Relaxed point defects in AgAlZn6Te2S6 (Pmn21)

Each is one defect in a periodic cell, named by the atoms that it adds and removes. Nearby atoms may have rearranged, and its site needn't be the most stable one. Unless it was free, the lattice is the bulk crystal's, which may come from another functional.

Ag in place of one S atom (Ag5Al4S23Te8Zn24, charge -3), loosely relaxed in r2SCAN:
64
Lattice="-7.9368 0 6.4617 -7.9368 0 -6.4617 0 -13.7896 0" pbc="T T T"
Zn -8.73 -10.975 -5.773
Ag -6.667 -10.666 -4.247
Te -7.763 -8.037 -3.853
S -9.957 -4.7 -3.907
S -5.97 -4.602 -3.904
Te -8.08 -1.207 -3.759
S -9.815 -11.533 -3.726
Zn -5.871 -2.409 -3.092
Zn -9.902 -9.312 -3.01
Zn -7.936 -5.603 -3.011
Zn -10.158 -2.536 -3.05
Al -7.788 -12.464 -2.849
Ag -5.173 -12.259 -2.798
Zn -4.971 -9.684 -2.703
S -13.834 -9.042 -0.851
S -9.905 -9.159 -0.656
Te -3.973 -5.876 -0.693
Te -11.925 -5.808 -0.675
S -13.825 -2.375 -0.672
S -10.168 -2.384 -0.683
S -5.871 -2.449 -0.717
S -2.195 -2.402 -0.694
Te -12.026 -12.666 -0.557
S -8.062 -12.422 -0.553
S -1.863 -9.191 -0.601
S -7.972 -5.64 -0.65
Te -3.865 -12.7 -0.469
S -5.914 -9.154 -0.511
Ag -7.985 -1.129 -0.156
Zn -14.249 -11.318 -0.107
Zn -7.914 -7.985 -0.035
Zn -15.808 -7.92 -0.025
Ag -0.088 -1.055 -0.019
Al -4.06 -1.391 0.149
Zn -6.074 -11.43 0.166
Zn -11.897 -8.266 0.235
Zn -6.055 -4.595 0.206
Zn -14.009 -4.532 0.225
Zn -9.853 -4.526 0.222
Zn -1.933 -4.543 0.212
Al -11.992 -1.374 0.229
Zn -9.895 -11.328 0.278
Zn -3.871 -8.332 0.261
S -4.038 -1.471 2.44
S -6.124 -11.384 2.536
S -11.753 -7.908 2.532
S -11.991 -1.277 2.487
S -9.94 -11.436 2.567
S -3.868 -8.163 2.579
Te -7.987 -7.956 2.579
S -5.958 -4.646 2.564
S -9.881 -4.477 2.563
Te -7.96 -1.136 2.578
Ag -4.045 -12.79 3.13
Zn -11.85 -5.69 3.121
Al -8.027 -12.355 3.245
Zn -3.974 -5.875 3.168
Zn -5.831 -9.176 3.313
Zn -5.866 -2.452 3.433
Zn -10.137 -2.298 3.411
Zn -10.071 -9.317 3.512
Zn -7.965 -5.526 3.451
S -8.085 -12.563 5.434
S -7.957 -5.589 5.801

Ag in place of one S atom (Ag5Al4S23Te8Zn24, charge +2, atomic moments summing to 0.5 μB), loosely relaxed in r2SCAN:
64
Lattice="-7.9368 0 6.4617 -7.9368 0 -6.4617 0 -13.7896 0" pbc="T T T"
Ag -6.909 -10.67 -4.328
S -9.844 -11.418 -3.907
Te -7.962 -8.013 -3.89
S -9.919 -4.65 -3.892
S -5.959 -4.651 -3.88
Te -7.927 -1.152 -3.795
Zn -7.94 -5.443 -2.966
Zn -10.084 -2.493 -3.022
Zn -5.795 -2.504 -3.001
Al -8.125 -12.523 -2.939
Zn -10.085 -9.255 -2.94
Zn -5.738 -8.789 -2.758
S -7.968 -12.414 -0.723
S -13.785 -2.4 -0.671
S -10.039 -2.406 -0.683
S -5.845 -2.404 -0.662
S -2.123 -2.388 -0.663
Te -4.039 -12.702 -0.613
S -13.904 -9.155 -0.634
S -9.927 -9.154 -0.627
S -2.001 -9.168 -0.617
Te -11.915 -5.809 -0.631
Te -3.985 -5.831 -0.649
S -7.939 -5.636 -0.645
Te -11.834 -12.744 -0.475
S -5.971 -9.147 -0.545
Zn -13.972 -11.419 -0.305
Zn -7.968 -7.914 -0.007
Ag -7.935 -1.088 -0.027
Zn -1.927 -11.359 0.145
Zn -6.118 -11.363 0.224
Zn -9.749 -11.283 0.235
Zn -11.91 -8.241 0.222
Zn -14.011 -4.551 0.246
Zn -1.91 -4.548 0.216
Al -11.914 -1.527 0.2
Al -3.987 -1.45 0.187
Zn -3.96 -8.24 0.285
Zn -9.812 -4.55 0.251
Zn -6.06 -4.552 0.259
S -11.924 -1.466 2.457
S -3.947 -1.406 2.455
S -6.079 -11.392 2.58
S -9.803 -11.337 2.564
S -11.855 -8.095 2.58
S -3.959 -8.127 2.621
Te -7.945 -7.936 2.6
S -9.897 -4.599 2.587
S -5.943 -4.606 2.597
Te -7.936 -1.093 2.699
Ag -11.717 -12.861 3.133
Ag -4.034 -12.797 3.225
Zn -11.858 -5.754 3.203
Zn -3.975 -5.801 3.23
Al -7.964 -12.365 3.387
Zn -5.85 -9.198 3.427
Zn -5.792 -2.43 3.442
Zn -10.023 -9.194 3.507
Zn -7.923 -5.502 3.49
Zn -10.062 -2.445 3.452
S -8.011 -12.421 5.664
S -7.953 -5.638 5.831
Zn -7.978 -7.918 6.376
Ag -7.949 -1.076 6.386

Ag in place of one S atom (Ag5Al4S23Te8Zn24, charge -2, atomic moments summing to 0.5 μB), loosely relaxed in r2SCAN:
64
Lattice="-7.9368 0 6.4617 -7.9368 0 -6.4617 0 -13.7896 0" pbc="T T T"
S -6.057 -11.385 -3.891
S -9.767 -11.244 -3.901
Ag -6.145 -5.315 -3.923
S -10.059 -4.528 -3.907
Te -7.803 -7.682 -3.834
Te -8.005 -0.997 -3.77
Ag -11.819 -12.647 -3.243
Al -7.951 -12.296 -3.058
Zn -5.831 -9.185 -3.058
Zn -10.145 -2.345 -3.058
Zn -9.878 -9.046 -3.018
Zn -6.19 -2.962 -3.048
Zn -8.082 -4.585 -2.603
S -7.906 -12.376 -0.776
S -13.789 -2.338 -0.771
S -9.856 -9.175 -0.66
S -5.901 -9.183 -0.679
Te -11.895 -5.845 -0.711
Te -3.935 -5.833 -0.67
S -10.085 -2.39 -0.671
S -2.125 -2.389 -0.669
Te -3.928 -12.685 -0.586
S -13.846 -9.179 -0.638
S -1.91 -9.173 -0.627
S -5.815 -2.39 -0.65
Te -11.875 -12.729 -0.496
S -7.981 -5.663 -0.485
Ag -7.923 -1.067 -0.1
Zn -7.88 -7.991 -0.033
Zn -15.816 -7.924 0.033
Zn -13.999 -11.345 0.22
Zn -9.735 -11.35 0.208
Zn -6.056 -11.349 0.184
Zn -1.794 -11.344 0.209
Zn -3.917 -8.235 0.224
Zn -6.038 -4.558 0.229
Zn -1.853 -4.584 0.225
Zn -14 -4.477 0.235
Al -11.961 -1.499 0.233
Al -3.982 -1.429 0.192
Zn -11.844 -8.252 0.257
Zn -9.873 -4.561 0.292
S -12.152 -1.633 2.484
S -4.032 -1.289 2.455
S -9.78 -11.503 2.563
S -6.055 -11.416 2.551
S -11.761 -8.317 2.582
S -3.924 -8.142 2.576
Te -7.879 -8.007 2.588
S -9.826 -4.59 2.602
S -5.925 -4.611 2.567
Te -8.018 -1.117 2.662
Ag -11.951 -12.943 3.118
Zn -11.783 -5.868 3.055
Zn -3.967 -5.813 3.165
Al -7.901 -12.401 3.417
Zn -7.892 -5.531 3.432
Zn -10.208 -2.448 3.442
Zn -5.833 -2.425 3.368
Zn -9.927 -9.353 3.492
Zn -5.782 -9.249 3.481
S -7.892 -12.386 5.691
S -7.945 -5.665 5.734
Ag -7.953 -1.063 6.429

Ag in place of one Te atom (Ag5Al4S24Te7Zn24, charge +3), loosely relaxed in r2SCAN:
64
Lattice="-7.9368 0 6.4617 -7.9368 0 -6.4617 0 -13.7896 0" pbc="T T T"
S -9.731 -11.375 -3.904
S -6.125 -11.366 -3.916
S -9.884 -4.699 -3.871
S -5.937 -4.678 -3.873
Te -7.904 -1.099 -3.756
Ag -11.842 -12.769 -3.267
Al -7.92 -12.386 -2.97
Zn -10.036 -2.352 -2.971
Zn -5.774 -2.442 -3.004
Zn -10.384 -9.536 -2.807
Zn -5.485 -9.508 -2.839
Zn -7.894 -5.134 -2.83
S -7.94 -12.408 -0.724
S -5.824 -2.388 -0.657
S -2.082 -2.321 -0.672
S -13.865 -9.209 -0.637
S -9.917 -9.197 -0.614
S -6.014 -9.213 -0.644
S -1.972 -9.166 -0.588
Te -11.88 -5.845 -0.608
Te -3.987 -5.798 -0.63
S -7.92 -5.655 -0.617
S -13.763 -2.398 -0.644
S -10.03 -2.406 -0.645
Te -11.89 -12.717 -0.53
Te -3.972 -12.682 -0.532
Zn -7.961 -7.965 -0.074
Ag -7.934 -1.066 -0.027
Ag -15.828 -1.023 -0.023
Zn -14.021 -11.417 0.184
Zn -1.83 -11.401 0.206
Zn -4.102 -8.262 0.208
Zn -13.943 -4.533 0.238
Zn -1.882 -4.409 0.181
Al -11.898 -1.454 0.218
Al -3.968 -1.424 0.212
Zn -9.772 -11.416 0.264
Zn -6.11 -11.425 0.267
Zn -11.903 -8.266 0.261
Zn -9.814 -4.538 0.264
Zn -6.062 -4.487 0.304
Ag -1.807 -7.019 1.216
S -11.907 -1.401 2.481
S -3.937 -1.429 2.479
S -9.806 -11.396 2.605
S -6.053 -11.442 2.597
S -3.951 -8.159 2.601
S -11.914 -8.144 2.612
Te -7.914 -7.94 2.572
S -9.923 -4.61 2.607
S -5.947 -4.595 2.627
Te -7.924 -1.101 2.699
Ag -11.937 -12.74 3.189
Zn -11.86 -5.815 3.217
Zn -4.035 -5.796 3.283
Al -7.941 -12.381 3.446
Zn -9.99 -9.247 3.444
Zn -10.059 -2.411 3.432
Zn -5.891 -9.32 3.458
Zn -7.938 -5.471 3.459
Zn -5.797 -2.395 3.473
S -7.936 -12.39 5.71
Zn -7.857 -7.991 5.795
S -7.916 -5.648 5.856

Ag in place of one Te atom (Ag5Al4S24Te7Zn24, charge -1), relaxed in r2SCAN:
64
Lattice="-7.9368 0 6.4617 -7.9368 0 -6.4617 0 -13.7896 0" pbc="T T T"
S -9.885 -11.281 -3.931
S -5.991 -11.283 -3.924
Te -7.938 -8.006 -3.895
S -5.924 -4.752 -3.889
S -9.951 -4.745 -3.89
Ag -7.936 -0.961 -3.691
Al -7.941 -12.33 -3.31
Zn -10.07 -9.181 -2.999
Zn -5.806 -9.181 -2.998
Zn -7.938 -5.585 -2.997
Zn -9.606 -2.645 -2.94
Zn -6.268 -2.649 -2.945
S -7.936 -12.324 -0.917
S -13.885 -9.155 -0.681
S -9.928 -9.161 -0.656
S -5.947 -9.163 -0.655
S -1.99 -9.157 -0.682
Te -11.904 -5.808 -0.642
Te -3.971 -5.809 -0.644
S -7.938 -5.644 -0.636
S -13.821 -2.361 -0.62
S -10.055 -2.378 -0.597
S -5.812 -2.384 -0.599
S -2.051 -2.36 -0.616
Te -11.899 -12.726 -0.547
Te -3.981 -12.731 -0.549
Ag -7.931 -0.947 -0.204
Zn -7.937 -7.975 -0.062
Zn -9.739 -11.372 0.159
Zn -6.134 -11.373 0.162
Zn -13.995 -11.323 0.214
Zn -1.881 -11.329 0.207
Zn -11.907 -8.253 0.237
Zn -3.967 -8.253 0.235
Zn -13.998 -4.546 0.253
Zn -9.812 -4.535 0.261
Zn -6.062 -4.535 0.262
Zn -1.875 -4.546 0.251
Al -11.942 -1.454 0.28
Al -3.932 -1.457 0.286
S -9.808 -11.422 2.539
S -6.065 -11.421 2.542
S -12.12 -1.528 2.534
S -3.752 -1.523 2.542
S -11.867 -8.107 2.577
S -4.01 -8.106 2.576
Te -7.938 -7.958 2.564
S -9.901 -4.577 2.61
S -5.972 -4.576 2.611
Te -7.942 -1.074 2.661
Ag -11.945 -12.845 3.152
Ag -3.92 -12.839 3.154
Zn -11.852 -5.81 3.199
Zn -4.02 -5.809 3.201
Al -7.936 -12.342 3.418
Zn -10.02 -9.257 3.434
Zn -5.856 -9.256 3.434
Zn -7.936 -5.526 3.487
Zn -10.144 -2.375 3.466
Zn -5.732 -2.371 3.462
S -7.935 -12.308 5.694
S -7.937 -5.648 5.826
Zn -7.938 -7.975 6.408
Ag -7.932 -0.934 6.451

Ag in place of one Te atom (Ag5Al4S24Te7Zn24, charge -3), loosely relaxed in r2SCAN:
64
Lattice="-7.9368 0 6.4617 -7.9368 0 -6.4617 0 -13.7896 0" pbc="T T T"
Ag -8.996 -0.439 -5.531
S -9.795 -11.256 -3.894
S -6.004 -11.26 -3.944
Te -7.929 -7.883 -3.856
S -9.996 -4.745 -3.949
S -5.847 -4.697 -3.903
Zn -9.789 -2.373 -3.755
Ag -7.761 -1.092 -3.357
Ag -11.767 -12.783 -3.309
Al -7.874 -12.469 -3.29
Zn -10.025 -9.17 -2.986
Zn -5.837 -9.175 -3.007
Zn -7.916 -5.376 -3.021
Zn -5.889 -2.487 -2.943
S -7.961 -12.33 -0.858
S -10.051 -2.397 -0.776
S -13.886 -9.178 -0.668
S -1.966 -9.176 -0.656
Te -3.961 -5.862 -0.695
S -7.9 -5.628 -0.657
S -2.053 -2.422 -0.714
S -9.913 -9.153 -0.638
S -5.945 -9.184 -0.644
Te -11.885 -5.824 -0.648
S -13.862 -2.316 -0.579
Te -11.887 -12.717 -0.549
Te -3.975 -12.728 -0.545
S -5.688 -2.458 -0.53
Ag -7.882 -1.065 -0.384
Zn -7.926 -7.946 -0.067
Zn -15.856 -7.977 -0.013
Zn -14.012 -11.374 0.197
Zn -9.742 -11.373 0.203
Zn -6.155 -11.412 0.192
Zn -1.841 -11.364 0.24
Zn -11.901 -8.253 0.232
Zn -3.959 -8.265 0.242
Zn -1.865 -4.581 0.196
Zn -13.965 -4.481 0.238
Zn -9.79 -4.467 0.181
Al -11.873 -1.521 0.173
Zn -6.012 -4.558 0.304
Al -3.863 -1.483 0.32
S -11.9 -1.478 2.439
S -9.882 -4.627 2.546
S -6.078 -11.458 2.572
S -9.803 -11.445 2.582
S -11.845 -8.17 2.574
S -4.013 -8.164 2.586
Te -7.929 -7.98 2.568
S -5.972 -4.628 2.642
S -4.064 -1.457 2.566
Te -7.963 -1.098 2.564
Zn -11.848 -5.86 3.121
Ag -11.991 -12.829 3.153
Zn -4.006 -5.853 3.197
Al -7.945 -12.422 3.441
Zn -10.071 -2.433 3.417
Zn -9.996 -9.296 3.46
Zn -5.863 -9.305 3.451
Zn -7.941 -5.538 3.48
Zn -5.9 -2.417 3.551
S -7.931 -12.415 5.71
S -7.897 -5.672 5.816

Ag in place of one Te atom (Ag5Al4S24Te7Zn24, charge +2, atomic moments summing to 0.5 μB), loosely relaxed in r2SCAN:
64
Lattice="-7.9368 0 6.4617 -7.9368 0 -6.4617 0 -13.7896 0" pbc="T T T"
Ag -9.259 -7.256 -4.371
S -9.753 -11.376 -3.925
S -6.116 -11.373 -3.926
S -9.952 -4.652 -3.906
S -5.962 -4.655 -3.894
Te -7.934 -1.09 -3.786
Al -7.932 -12.367 -2.997
Zn -10.065 -2.363 -2.988
Zn -5.797 -2.435 -3.016
Zn -5.493 -9.491 -2.854
Zn -10.198 -9.394 -2.919
Zn -7.928 -5.314 -2.93
S -7.928 -12.383 -0.743
S -9.909 -9.168 -0.665
S -5.968 -9.194 -0.655
S -7.944 -5.671 -0.667
S -13.771 -2.391 -0.671
S -10.04 -2.392 -0.66
S -5.836 -2.402 -0.675
S -2.102 -2.378 -0.67
Te -11.897 -12.695 -0.55
S -13.91 -9.157 -0.605
S -1.982 -9.169 -0.64
Te -11.902 -5.834 -0.637
Te -3.989 -5.833 -0.647
Te -3.973 -12.697 -0.547
Zn -7.942 -7.971 -0.067
Ag -7.925 -1.048 -0.05
Zn -14.025 -11.369 0.173
Zn -9.768 -11.367 0.216
Zn -6.093 -11.385 0.25
Zn -1.837 -11.372 0.179
Zn -11.902 -8.256 0.238
Zn -3.989 -8.261 0.217
Zn -13.983 -4.539 0.219
Zn -9.821 -4.543 0.242
Zn -6.068 -4.542 0.245
Zn -1.904 -4.526 0.182
Al -11.912 -1.439 0.195
Al -3.973 -1.445 0.185
S -11.914 -1.406 2.464
S -3.963 -1.421 2.457
S -9.799 -11.395 2.563
S -6.056 -11.397 2.593
S -11.912 -8.139 2.586
S -3.967 -8.126 2.579
Te -7.923 -7.941 2.554
S -9.936 -4.614 2.583
S -5.988 -4.599 2.586
Te -7.945 -1.089 2.681
Ag -3.925 -12.763 3.173
Ag -11.918 -12.741 3.175
Zn -11.893 -5.808 3.208
Zn -4.068 -5.784 3.243
Al -7.937 -12.361 3.429
Zn -9.984 -9.24 3.437
Zn -10.076 -2.425 3.443
Zn -5.813 -2.413 3.443
Zn -5.905 -9.258 3.5
Zn -7.961 -5.515 3.47
S -7.933 -12.381 5.699
S -7.941 -5.657 5.842
Zn -7.938 -7.969 6.261
Ag -7.93 -1.037 6.4

Ag in place of one Te atom (Ag5Al4S24Te7Zn24, charge -2, atomic moments summing to 0.5 μB), loosely relaxed in r2SCAN:
64
Lattice="-7.9368 0 6.4617 -7.9368 0 -6.4617 0 -13.7896 0" pbc="T T T"
Ag -8.805 -0.472 -5.464
S -6.085 -11.306 -3.967
S -9.922 -11.222 -3.949
Te -7.947 -7.922 -3.89
S -5.831 -4.77 -3.918
S -9.933 -4.701 -3.925
Al -8.039 -12.409 -3.398
Zn -9.748 -2.434 -3.259
Ag -7.711 -1.05 -3.195
Zn -5.857 -9.207 -3.035
Zn -10.064 -9.135 -3.003
Zn -7.892 -5.454 -3.011
Zn -5.903 -2.612 -3.016
S -7.982 -12.37 -0.963
S -13.889 -9.173 -0.693
S -9.922 -9.181 -0.661
S -5.954 -9.186 -0.678
S -1.985 -9.175 -0.7
Te -11.847 -5.822 -0.661
Te -3.924 -5.822 -0.674
S -10.036 -2.383 -0.719
Te -11.919 -12.743 -0.562
Te -3.994 -12.74 -0.583
S -7.889 -5.65 -0.649
S -5.727 -2.466 -0.571
S -13.843 -2.347 -0.576
S -1.996 -2.317 -0.586
Ag -7.872 -1.027 -0.246
Zn -7.935 -7.979 -0.068
Zn -9.767 -11.417 0.137
Zn -6.173 -11.417 0.116
Zn -14.033 -11.36 0.172
Zn -1.87 -11.352 0.179
Zn -11.901 -8.258 0.217
Zn -3.966 -8.255 0.206
Zn -13.948 -4.529 0.22
Zn -9.758 -4.486 0.214
Zn -1.827 -4.534 0.221
Al -11.896 -1.513 0.206
Zn -6.011 -4.568 0.304
Al -3.924 -1.484 0.292
S -9.83 -11.467 2.527
S -6.113 -11.415 2.514
S -4.022 -8.111 2.55
S -11.902 -1.509 2.474
S -3.92 -1.461 2.548
S -11.869 -8.178 2.56
Te -7.95 -7.959 2.56
S -9.871 -4.575 2.584
S -5.952 -4.61 2.641
Te -7.902 -1.102 2.615
Ag -12.035 -12.84 3.12
Ag -3.949 -12.766 3.144
Zn -11.796 -5.872 3.156
Zn -3.972 -5.812 3.174
Al -7.956 -12.39 3.411
Zn -10.012 -9.311 3.416
Zn -5.865 -9.26 3.42
Zn -7.932 -5.526 3.481
Zn -10.026 -2.37 3.492
Zn -5.785 -2.415 3.551
S -7.95 -12.396 5.68
S -7.897 -5.665 5.814
Zn -7.936 -7.984 6.408

Ag in place of one Zn atom (Ag5Al4S24Te8Zn23, charge -1), loosely relaxed in r2SCAN:
64
Lattice="-7.9368 0 6.4617 -7.9368 0 -6.4617 0 -13.7896 0" pbc="T T T"
S -9.801 -11.388 -3.9
S -6.076 -11.388 -3.892
Te -7.94 -7.939 -3.852
S -9.923 -4.598 -3.872
S -5.956 -4.601 -3.872
Te -7.941 -1.088 -3.778
Al -7.94 -12.34 -3.049
Zn -9.993 -9.199 -2.983
Zn -5.886 -9.197 -2.983
Zn -7.939 -5.548 -2.965
Zn -10.077 -2.431 -3.016
Zn -5.799 -2.432 -3.022
S -7.935 -12.401 -0.778
S -13.731 -9.281 -0.688
S -2.143 -9.275 -0.688
Te -11.919 -5.839 -0.658
Te -3.962 -5.839 -0.656
S -13.74 -2.363 -0.665
S -10.032 -2.404 -0.663
S -5.845 -2.404 -0.67
S -2.136 -2.362 -0.66
S -9.89 -9.191 -0.628
S -5.987 -9.191 -0.628
S -7.937 -5.65 -0.611
Te -11.889 -12.718 -0.543
Te -3.995 -12.72 -0.546
Zn -7.938 -7.983 0.006
Ag -7.935 -1.046 -0.038
Zn -14.021 -11.368 0.207
Zn -9.761 -11.365 0.21
Zn -6.111 -11.363 0.212
Zn -1.863 -11.365 0.199
Zn -11.878 -8.291 0.239
Zn -3.998 -8.291 0.239
Zn -9.834 -4.572 0.232
Zn -6.042 -4.569 0.234
Zn -13.996 -4.528 0.235
Zn -1.881 -4.529 0.236
Al -11.878 -1.435 0.195
Al -3.999 -1.436 0.194
S -11.901 -1.399 2.465
S -3.97 -1.397 2.464
S -9.794 -11.413 2.555
S -6.081 -11.416 2.557
S -11.919 -8.133 2.582
S -3.958 -8.132 2.581
Te -7.937 -7.953 2.625
S -9.941 -4.596 2.572
S -5.937 -4.597 2.575
Te -7.941 -1.093 2.694
Ag -11.905 -12.737 3.184
Ag -3.963 -12.736 3.186
Zn -11.915 -5.816 3.184
Zn -3.961 -5.815 3.184
Al -7.938 -12.35 3.434
Zn -10.056 -9.246 3.473
Zn -5.816 -9.249 3.472
Zn -7.94 -5.483 3.478
Zn -10.078 -2.432 3.455
Zn -5.795 -2.43 3.45
S -7.94 -12.387 5.7
S -7.938 -5.452 5.778
Ag -7.931 -7.967 6.296
Ag -7.935 -1.052 6.405

Ag in place of one Al atom (Ag5Al3S24Te8Zn24, charge -2), loosely relaxed in r2SCAN:
64
Lattice="-7.9368 0 6.4617 -7.9368 0 -6.4617 0 -13.7896 0" pbc="T T T"
S -10.044 -11.296 -4.011
S -5.836 -11.305 -4.007
Te -7.941 -7.992 -3.867
S -9.945 -4.655 -3.886
S -5.933 -4.654 -3.886
Te -7.94 -1.176 -3.765
Zn -10.01 -2.455 -3.053
Zn -5.864 -2.453 -3.056
Ag -7.943 -12.227 -3.032
Zn -10.077 -9.273 -3.026
Zn -5.804 -9.28 -3.031
Zn -7.938 -5.549 -3.015
S -9.927 -9.189 -0.655
S -5.949 -9.194 -0.661
S -13.89 -9.134 -0.681
S -1.988 -9.134 -0.678
Te -11.906 -5.834 -0.656
Te -3.97 -5.833 -0.658
S -7.938 -5.651 -0.656
S -13.758 -2.401 -0.672
S -10.047 -2.414 -0.67
S -5.828 -2.414 -0.674
S -2.117 -2.401 -0.669
Te -11.877 -12.729 -0.565
Te -4.008 -12.726 -0.566
S -7.939 -12.433 -0.54
Zn -7.936 -7.998 -0.074
Ag -7.933 -1.077 -0.031
Zn -13.991 -11.332 0.209
Zn -1.886 -11.335 0.204
Zn -11.893 -8.272 0.238
Zn -3.986 -8.272 0.235
Zn -13.991 -4.547 0.245
Zn -9.819 -4.549 0.231
Zn -6.056 -4.549 0.231
Zn -1.884 -4.548 0.244
Al -11.895 -1.438 0.189
Al -3.98 -1.436 0.189
Zn -9.732 -11.386 0.275
Zn -6.148 -11.383 0.277
S -11.91 -1.455 2.456
S -3.961 -1.454 2.455
S -9.811 -11.379 2.632
S -6.067 -11.381 2.635
S -11.882 -8.081 2.574
S -3.998 -8.079 2.571
Te -7.939 -7.94 2.555
S -9.91 -4.61 2.579
S -5.967 -4.611 2.579
Te -7.939 -1.085 2.729
Ag -11.914 -12.808 3.163
Ag -3.956 -12.807 3.165
Zn -11.891 -5.807 3.178
Zn -3.986 -5.807 3.18
Zn -10.075 -2.433 3.447
Zn -5.797 -2.433 3.444
Al -7.939 -12.316 3.467
Zn -10.033 -9.21 3.457
Zn -5.845 -9.211 3.455
Zn -7.938 -5.526 3.481
S -7.936 -12.354 5.727
S -7.937 -5.648 5.826
Zn -7.937 -7.983 6.444
Ag -7.935 -1.036 6.455

Ag in place of one Al atom (Ag5Al3S24Te8Zn24, charge -1, atomic moments summing to 0.7 μB), loosely relaxed in r2SCAN:
64
Lattice="-7.9368 0 6.4617 -7.9368 0 -6.4617 0 -13.7896 0" pbc="T T T"
S -5.88 -11.364 -4.01
S -10.009 -11.294 -3.991
Te -7.937 -8.007 -3.865
S -5.944 -4.658 -3.89
S -9.926 -4.639 -3.885
Te -7.914 -1.159 -3.816
Ag -7.949 -12.257 -2.966
Zn -5.809 -9.308 -3.034
Zn -10.091 -9.248 -3.014
Zn -7.937 -5.568 -3.008
Zn -10.02 -2.453 -3.038
Zn -5.836 -2.479 -3.049
S -5.956 -9.205 -0.664
S -13.89 -9.133 -0.679
S -1.989 -9.132 -0.673
Te -11.9 -5.825 -0.655
Te -3.976 -5.826 -0.657
S -7.937 -5.653 -0.654
S -13.757 -2.399 -0.657
S -10.042 -2.411 -0.667
S -5.83 -2.417 -0.676
S -2.118 -2.408 -0.654
Te -11.881 -12.714 -0.574
Te -3.997 -12.716 -0.57
S -9.927 -9.192 -0.65
S -7.955 -12.413 -0.506
Zn -7.936 -7.996 -0.068
Ag -7.928 -1.06 -0.086
Zn -14.001 -11.319 0.187
Zn -1.88 -11.311 0.21
Zn -11.894 -8.268 0.235
Zn -3.992 -8.271 0.225
Zn -13.988 -4.563 0.24
Zn -9.813 -4.558 0.24
Zn -6.062 -4.558 0.242
Zn -1.884 -4.571 0.243
Al -11.889 -1.43 0.193
Al -3.985 -1.434 0.191
Zn -9.765 -11.361 0.301
Zn -6.124 -11.374 0.286
S -11.905 -1.453 2.461
S -3.96 -1.451 2.459
S -9.813 -11.369 2.65
S -6.063 -11.375 2.637
S -11.901 -8.101 2.572
S -3.999 -8.079 2.56
Te -7.94 -7.944 2.556
S -9.917 -4.609 2.587
S -5.961 -4.607 2.589
Te -7.938 -1.081 2.714
Ag -11.902 -12.804 3.143
Ag -3.943 -12.798 3.135
Zn -11.896 -5.816 3.179
Zn -3.977 -5.805 3.181
Al -7.937 -12.312 3.465
Zn -10.034 -9.19 3.465
Zn -5.847 -9.196 3.456
Zn -7.938 -5.528 3.478
Zn -10.07 -2.438 3.453
Zn -5.799 -2.436 3.45
S -7.945 -12.354 5.727
S -7.936 -5.652 5.823
Zn -7.938 -7.981 6.447
Ag -7.943 -1.054 6.356

Zn in place of one S atom (Ag4Al4S23Te8Zn25, charge +2), loosely relaxed in r2SCAN:
64
Lattice="-7.9368 0 6.4617 -7.9368 0 -6.4617 0 -13.7896 0" pbc="T T T"
S -9.826 -11.401 -3.889
Te -7.929 -8.017 -3.908
S -9.953 -4.645 -3.903
S -5.982 -4.636 -3.886
Zn -5.741 -11.888 -3.834
Te -7.97 -1.138 -3.782
Ag -11.926 -12.762 -3.202
Al -8.112 -12.474 -2.95
Zn -10.037 -9.233 -2.978
Zn -7.967 -5.534 -2.999
Zn -10.136 -2.503 -3.026
Zn -5.843 -2.5 -2.97
Zn -5.788 -8.808 -2.827
S -7.954 -12.398 -0.716
S -13.876 -9.111 -0.687
S -9.917 -9.142 -0.655
Te -11.929 -5.798 -0.654
Te -4.001 -5.811 -0.676
S -7.956 -5.632 -0.66
S -13.81 -2.385 -0.69
S -10.072 -2.383 -0.685
S -2.144 -2.382 -0.669
Te -3.997 -12.682 -0.563
S -5.967 -9.159 -0.593
S -1.977 -9.151 -0.615
S -5.87 -2.38 -0.646
Te -11.889 -12.691 -0.404
Zn -14.016 -11.33 -0.368
Zn -7.967 -7.913 -0.03
Ag -7.978 -1.064 -0.03
Zn -9.737 -11.266 0.216
Zn -6.111 -11.349 0.228
Zn -1.85 -11.32 0.211
Zn -11.883 -8.214 0.221
Zn -1.914 -4.55 0.22
Zn -14.018 -4.544 0.239
Zn -9.832 -4.548 0.226
Zn -6.081 -4.549 0.245
Al -11.947 -1.509 0.19
Al -4.002 -1.452 0.204
Zn -3.958 -8.214 0.26
S -11.958 -1.478 2.461
S -3.985 -1.38 2.475
S -6.056 -11.39 2.582
S -9.757 -11.317 2.551
S -11.846 -8.125 2.573
S -3.946 -8.12 2.588
Te -7.936 -7.924 2.579
S -9.918 -4.614 2.566
S -5.97 -4.603 2.58
Te -7.977 -1.087 2.688
Zn -11.9 -5.767 3.17
Zn -4.004 -5.803 3.193
Ag -11.409 -13.006 3.269
Al -7.933 -12.361 3.387
Zn -5.844 -9.177 3.403
Zn -5.83 -2.434 3.419
Zn -9.983 -9.18 3.526
Zn -7.94 -5.5 3.489
Zn -10.088 -2.474 3.452
S -7.992 -12.421 5.673
S -7.959 -5.63 5.824
Zn -7.937 -7.924 6.39
Ag -7.97 -1.078 6.41
